Relaxed structures from a DFT study of SiBr2N(CH3)2 adsorbed on Sc/Si-terminated ScSi(010) (axes c < a < b)

They can include metastable forms and reference structures, such as a clean host or a free molecule. Learned potentials proposed many of the starting structures, and made any amorphous part.

A slab (Br2C2H6NSc32Si33), relaxed in rev-vdW-DF2 with the first 32 atoms held:
76
Lattice="10.8048 0 0 -0.896 10.7675 0 0 0 27.5" pbc="T T F"
Sc 0.619 0.673 6
Sc 6.022 0.673 6
Sc 3.096 3.365 6
Sc 8.499 3.365 6
Sc 0.171 6.057 6
Sc 5.574 6.057 6
Sc 2.648 8.749 6
Sc 8.051 8.749 6
Si 3.321 0.673 6.562
Si 8.723 0.673 6.562
Si 0.395 3.365 6.562
Si 5.798 3.365 6.562
Si 2.873 6.057 6.562
Si 8.275 6.057 6.562
Si -0.053 8.749 6.562
Si 5.35 8.749 6.562
Si 4.559 2.019 8.182
Si 9.961 2.019 8.182
Si 1.634 4.711 8.182
Si 7.036 4.711 8.182
Si 4.111 7.403 8.182
Si 9.514 7.403 8.182
Si 1.186 10.095 8.182
Si 6.588 10.095 8.182
Sc 1.858 2.019 8.744
Sc 7.26 2.019 8.744
Sc 4.335 4.711 8.744
Sc 9.738 4.711 8.744
Sc 1.41 7.403 8.744
Sc 6.812 7.403 8.744
Sc 3.887 10.095 8.744
Sc 9.289 10.095 8.744
Sc 4.555 2.016 10.941
Sc 9.963 2.022 10.934
Sc 1.643 4.71 10.937
Sc 7.037 4.715 10.934
Sc 4.114 7.393 10.937
Sc 9.515 7.414 10.942
Sc 1.177 10.094 10.939
Sc 6.587 10.092 10.94
Si 1.856 2.021 11.5
Si 7.256 2.022 11.499
Si 4.347 4.701 11.51
Si 9.737 4.718 11.483
Si 1.408 7.401 11.491
Si 6.819 7.4 11.511
Si 3.888 10.093 11.484
Si 9.28 10.101 11.516
Si 6.021 0.669 13.126
Si 8.497 3.374 13.073
Si 0.173 6.055 13.142
Si 5.575 6.054 13.144
Si 0.619 0.672 13.158
Si 3.099 3.365 13.16
Si 2.648 8.748 13.156
Si 8.05 8.751 13.171
Sc 3.32 0.666 13.567
Sc 0.382 3.366 13.587
Sc 2.868 6.06 13.568
Sc -0.049 8.744 13.586
Sc 5.344 8.751 13.573
Sc 8.707 0.711 13.663
Sc 5.828 3.361 13.729
Sc 8.28 6.028 13.664
H 4.045 2.026 16.061
N 5.765 3.271 16.121
H 3.919 4.324 16.145
H 5.608 1.14 16.163
Br 8.683 1.495 16.331
H 5.37 5.369 16.273
Br 8.353 5.38 16.353
C 5.055 2.02 16.515
C 4.925 4.417 16.59
Si 7.268 3.336 17.253
H 4.916 1.954 17.614
H 4.811 4.415 17.694

A slab (Br2C2H6NSc32Si33), relaxed in rev-vdW-DF2 with the first 32 atoms held:
76
Lattice="10.8048 0 0 -0.896 10.7675 0 0 0 27.5" pbc="T T F"
Sc 0.619 0.673 6
Sc 6.022 0.673 6
Sc 3.096 3.365 6
Sc 8.499 3.365 6
Sc 0.171 6.057 6
Sc 5.574 6.057 6
Sc 2.648 8.749 6
Sc 8.051 8.749 6
Si 3.321 0.673 6.562
Si 8.723 0.673 6.562
Si 0.395 3.365 6.562
Si 5.798 3.365 6.562
Si 2.873 6.057 6.562
Si 8.275 6.057 6.562
Si -0.053 8.749 6.562
Si 5.35 8.749 6.562
Si 4.559 2.019 8.182
Si 9.961 2.019 8.182
Si 1.634 4.711 8.182
Si 7.036 4.711 8.182
Si 4.111 7.403 8.182
Si 9.514 7.403 8.182
Si 1.186 10.095 8.182
Si 6.588 10.095 8.182
Sc 1.858 2.019 8.744
Sc 7.26 2.019 8.744
Sc 4.335 4.711 8.744
Sc 9.738 4.711 8.744
Sc 1.41 7.403 8.744
Sc 6.812 7.403 8.744
Sc 3.887 10.095 8.744
Sc 9.289 10.095 8.744
Sc 4.57 2.002 10.916
Sc 9.966 2.035 10.943
Sc 7.039 4.708 10.938
Sc 9.506 7.402 10.945
Sc 1.194 10.097 10.932
Sc 6.582 10.095 10.924
Sc 1.634 4.715 10.954
Sc 4.098 7.389 10.956
Si 1.862 2.02 11.474
Si 7.274 2.021 11.496
Si 4.341 4.708 11.486
Si 9.729 4.712 11.508
Si 1.405 7.404 11.524
Si 6.802 7.399 11.509
Si 3.887 10.075 11.501
Si 9.282 10.106 11.494
Si 3.147 3.319 13.049
Si 0.623 0.726 13.139
Si 6.032 0.66 13.147
Si 0.111 6.084 13.121
Si 8.032 8.764 13.14
Si 8.519 3.365 13.163
Si 5.538 6.042 13.171
Si 2.665 8.729 13.178
Sc 3.329 0.667 13.575
Sc 8.728 0.679 13.584
Sc 5.803 3.343 13.57
Sc 5.349 8.744 13.586
Sc -0.045 8.813 13.569
Sc 0.485 3.429 13.707
Sc 2.796 5.963 13.741
Sc 8.241 6.061 13.695
Si -0.571 7.395 15.688
Br 1.709 4.526 15.907
N 8.7 6.411 15.954
H 7.614 8.231 16.15
H 9.579 4.492 16.22
H 7.843 4.594 16.637
H 6.69 6.75 16.558
C 7.674 7.244 16.634
C 8.809 5.123 16.679
H 9.078 5.291 17.736
H 7.924 7.38 17.701
Br 0.334 7.425 17.818

A slab (Br2C2H6NSc32Si33), relaxed in rev-vdW-DF2 with the first 32 atoms held:
76
Lattice="10.8048 0 0 -0.896 10.7675 0 0 0 27.5" pbc="T T F"
Sc 0.619 0.673 6
Sc 6.022 0.673 6
Sc 3.096 3.365 6
Sc 8.499 3.365 6
Sc 0.171 6.057 6
Sc 5.574 6.057 6
Sc 2.648 8.749 6
Sc 8.051 8.749 6
Si 3.321 0.673 6.562
Si 8.723 0.673 6.562
Si 0.395 3.365 6.562
Si 5.798 3.365 6.562
Si 2.873 6.057 6.562
Si 8.275 6.057 6.562
Si -0.053 8.749 6.562
Si 5.35 8.749 6.562
Si 4.559 2.019 8.182
Si 9.961 2.019 8.182
Si 1.634 4.711 8.182
Si 7.036 4.711 8.182
Si 4.111 7.403 8.182
Si 9.514 7.403 8.182
Si 1.186 10.095 8.182
Si 6.588 10.095 8.182
Sc 1.858 2.019 8.744
Sc 7.26 2.019 8.744
Sc 4.335 4.711 8.744
Sc 9.738 4.711 8.744
Sc 1.41 7.403 8.744
Sc 6.812 7.403 8.744
Sc 3.887 10.095 8.744
Sc 9.289 10.095 8.744
Sc 4.562 2.02 10.94
Sc 9.958 2.018 10.934
Sc 1.637 4.714 10.941
Sc 7.046 4.708 10.938
Sc 4.112 7.411 10.939
Sc 9.515 7.393 10.938
Sc 1.184 10.092 10.934
Sc 6.577 10.091 10.942
Si 1.855 2.022 11.499
Si 7.264 2.012 11.511
Si 4.337 4.709 11.485
Si 9.749 4.699 11.511
Si 1.408 7.404 11.5
Si 6.815 7.404 11.491
Si 3.881 10.103 11.516
Si 9.283 10.094 11.482
Si 0.61 0.673 13.073
Si 3.1 3.365 13.126
Si 8.502 3.364 13.145
Si 8.054 8.747 13.142
Si 6.019 0.673 13.17
Si 0.172 6.054 13.161
Si 5.575 6.056 13.156
Si 2.65 8.748 13.157
Sc 5.796 3.37 13.573
Sc 2.88 6.057 13.567
Sc 8.272 6.061 13.569
Sc 5.355 8.745 13.586
Sc -0.054 8.761 13.588
Sc 3.282 0.684 13.663
Sc 8.752 0.67 13.664
Sc 0.402 3.333 13.73
N 0.49 3.393 16.122
H 10.098 5.149 16.148
H 1.596 5.206 16.066
H 2.603 3.718 16.163
Br 2.493 0.626 16.329
H 9.173 3.619 16.279
Br 9.399 0.645 16.352
C 1.682 4.2 16.517
C 10.087 4.139 16.594
Si 0.546 1.889 17.252
H 1.737 4.34 17.616
H 10.082 4.253 17.697

A slab (Br2C2H6NSc32Si33), relaxed in rev-vdW-DF2 with the first 32 atoms held:
76
Lattice="10.8048 0 0 -0.896 10.7675 0 0 0 27.5" pbc="T T F"
Sc 0.619 0.673 6
Sc 6.022 0.673 6
Sc 3.096 3.365 6
Sc 8.499 3.365 6
Sc 0.171 6.057 6
Sc 5.574 6.057 6
Sc 2.648 8.749 6
Sc 8.051 8.749 6
Si 3.321 0.673 6.562
Si 8.723 0.673 6.562
Si 0.395 3.365 6.562
Si 5.798 3.365 6.562
Si 2.873 6.057 6.562
Si 8.275 6.057 6.562
Si -0.053 8.749 6.562
Si 5.35 8.749 6.562
Si 4.559 2.019 8.182
Si 9.961 2.019 8.182
Si 1.634 4.711 8.182
Si 7.036 4.711 8.182
Si 4.111 7.403 8.182
Si 9.514 7.403 8.182
Si 1.186 10.095 8.182
Si 6.588 10.095 8.182
Sc 1.858 2.019 8.744
Sc 7.26 2.019 8.744
Sc 4.335 4.711 8.744
Sc 9.738 4.711 8.744
Sc 1.41 7.403 8.744
Sc 6.812 7.403 8.744
Sc 3.887 10.095 8.744
Sc 9.289 10.095 8.744
Sc 4.553 2.019 10.929
Sc 9.968 2.019 10.937
Sc 1.644 4.691 10.92
Sc 7.041 4.727 10.946
Sc 4.115 7.4 10.94
Sc 9.515 7.403 10.949
Sc 6.58 10.098 10.935
Sc 1.174 10.08 10.956
Si 1.856 1.997 11.505
Si 7.253 2.032 11.495
Si 4.349 4.713 11.499
Si 9.739 4.708 11.482
Si 1.417 7.397 11.49
Si 6.806 7.404 11.503
Si 3.875 10.089 11.51
Si 9.286 10.092 11.511
Si 6.003 0.686 13.139
Si 8.502 3.404 13.147
Si 0.219 6.008 13.059
Si 8.003 8.777 13.096
Si 0.622 0.646 13.188
Si 3.105 3.352 13.154
Si 5.598 6.062 13.164
Si 2.619 8.733 13.169
Sc 3.316 0.664 13.589
Sc 8.716 0.706 13.578
Sc 0.4 3.351 13.574
Sc 5.803 3.372 13.588
Sc 2.882 6.038 13.576
Sc 8.354 6.126 13.714
Sc -0.13 8.654 13.724
Sc 5.335 8.759 13.665
Br 9.568 7.265 15.926
Si 7.636 10.255 15.938
Br 5.68 8.922 16.413
H -0.049 0.724 16.615
N 8.455 10.148 17.449
C 10.625 0.093 17.508
H -0.231 10.148 17.551
H 10.664 0.738 18.404
H 7.29 8.768 18.539
C 8.248 9.292 18.604
H 9.052 8.537 18.673
H 8.261 9.897 19.528

A slab (Br2C2H6NSc32Si33), relaxed in rev-vdW-DF2 with the first 32 atoms held:
76
Lattice="10.8048 0 0 -0.896 10.7675 0 0 0 27.5" pbc="T T F"
Sc 0.619 0.673 6
Sc 6.022 0.673 6
Sc 3.096 3.365 6
Sc 8.499 3.365 6
Sc 0.171 6.057 6
Sc 5.574 6.057 6
Sc 2.648 8.749 6
Sc 8.051 8.749 6
Si 3.321 0.673 6.562
Si 8.723 0.673 6.562
Si 0.395 3.365 6.562
Si 5.798 3.365 6.562
Si 2.873 6.057 6.562
Si 8.275 6.057 6.562
Si -0.053 8.749 6.562
Si 5.35 8.749 6.562
Si 4.559 2.019 8.182
Si 9.961 2.019 8.182
Si 1.634 4.711 8.182
Si 7.036 4.711 8.182
Si 4.111 7.403 8.182
Si 9.514 7.403 8.182
Si 1.186 10.095 8.182
Si 6.588 10.095 8.182
Sc 1.858 2.019 8.744
Sc 7.26 2.019 8.744
Sc 4.335 4.711 8.744
Sc 9.738 4.711 8.744
Sc 1.41 7.403 8.744
Sc 6.812 7.403 8.744
Sc 3.887 10.095 8.744
Sc 9.289 10.095 8.744
Sc 4.562 2.022 10.943
Sc 9.962 2.018 10.935
Sc 1.634 4.711 10.935
Sc 7.036 4.711 10.941
Sc 4.109 7.405 10.936
Sc 9.511 7.4 10.943
Sc 1.188 10.092 10.94
Sc 6.587 10.094 10.935
Si 1.86 2.012 11.499
Si 7.26 2.019 11.498
Si 4.332 4.71 11.493
Si 9.738 4.711 11.497
Si 1.407 7.406 11.507
Si 6.813 7.407 11.493
Si 3.883 10.098 11.508
Si 9.296 10.093 11.499
Si 0.626 0.667 13.118
Si 3.09 3.369 13.139
Si 0.172 6.048 13.149
Si 2.652 8.745 13.14
Si 8.046 8.755 13.14
Si 6.03 0.672 13.15
Si 8.494 3.369 13.157
Si 5.574 6.057 13.158
Sc 8.734 0.674 13.594
Sc 0.395 3.354 13.593
Sc 5.788 3.365 13.586
Sc 2.874 6.053 13.58
Sc 8.275 6.066 13.586
Sc 5.353 8.748 13.58
Sc 3.317 0.674 13.687
Sc -0.054 8.751 13.686
H 1.205 2.578 15.577
H 8.668 10.693 15.591
H 8.879 1.581 16.034
H 10.318 3.143 16.055
C 9.512 0.735 16.367
Br 3.362 0.808 16.39
C 0.408 2.568 16.368
Br -0.196 8.693 16.387
N 0.037 1.207 16.725
H 8.991 0.27 17.222
H 0.851 3.115 17.217
Si 1.161 0.168 17.601
